Relaxed surfaces of Ag2SnSeS2 (Cmc21)

Miller indices refer to the conventional cell with roughly a = 12.5 Å, b = 7.3 Å, c = 6.9 Å. A slab's termination, or an adsorbate's site, needn't be the most stable one. Unless it was free, the lattice is the bulk crystal's, which may come from another functional.

A (100) slab (12 Ag, 12 S, 6 Se and 6 Sn atoms), relaxed in r2SCAN+rVV10 with the first 16 atoms held:
36
Lattice="6.7843 0 0 0 7.1374 0 0 0 30.7846" pbc="T T F"
Ag 3.396 1.041 11.399
Ag 0.004 6.096 11.399
Ag 0.004 2.528 13.293
Ag 3.396 4.61 13.293
S 2.488 2.283 13.397
S 5.88 4.854 13.397
Sn 3.138 1.227 15.392
Se 5.728 1.209 15.392
Se 2.336 5.928 15.392
Sn 6.53 5.91 15.392
S 2.488 2.283 17.388
S 5.88 4.854 17.388
Ag 0.004 2.528 17.492
Ag 3.396 4.61 17.492
Ag 3.396 1.041 19.386
Ag 0.004 6.096 19.386
S 5.934 1.603 7.165
S 2.542 5.534 7.165
Ag 3.985 0.279 7.49
Ag 0.593 6.858 7.49
Se 2.407 2.241 9.193
Se 5.799 4.897 9.193
Sn 6.593 2.445 9.31
Sn 3.201 4.693 9.31
S 5.887 1.308 11.272
S 2.495 5.829 11.272
S 5.887 1.308 19.513
S 2.495 5.829 19.513
Sn 6.593 2.445 21.474
Sn 3.201 4.693 21.474
Se 2.407 2.241 21.592
Se 5.799 4.897 21.592
Ag 3.985 0.279 23.295
Ag 0.593 6.858 23.295
S 5.934 1.603 23.62
S 2.542 5.534 23.62
